Relaxed crystal structures

CsCuO (I41/acd), relaxed in r2SCAN+U:
{"group": "I4_1/acd", "origin": 2, "cell": {"a": 13.145, "c": 14.054}, "sites": [["Cs", "32g", 0.1291, 0.1478, 0.2791], ["Cu", "16e", 0.3856, 0, 0.25], ["Cu", "16f", 0.1118, 0.3618, 0.125], ["O", "32g", 0.3867, 0.1385, 0.2445]]}

Rb3Cu5O4 (P-1), relaxed in r2SCAN:
{"group": "P-1", "cell": {"a": 7.166, "b": 8.649, "c": 6.085, "alpha": 114.42, "beta": 73.41, "gamma": 68.23}, "sites": [["Rb", "1f", 0.5, 0, 0.5], ["Rb", "2i", 0.2635, 0.4969, 0.2832], ["Cu", "1b", 0, 0, 0.5], ["Cu", "2i", 0.2023, 0.0319, 0.1166], ["Cu", "2i", 0.0766, 0.779, 0.012], ["O", "2i", 0.2693, 0.8152, 0.1473], ["O", "2i", 0.1194, 0.2501, 0.1036]]}

Rb14Cu12O13 (Pm-3m), relaxed in r2SCAN+U:
{"group": "Pm-3m", "cell": {"a": 9.419}, "sites": [["Rb", "8g", 0.31, 0.31, 0.31], ["Rb", "6e", 0.3044, 0, 0], ["Cu", "12h", 0.3074, 0.5, 0], ["O", "12i", 0, 0.3055, 0.3055], ["O", "1b", 0.5, 0.5, 0.5]]}
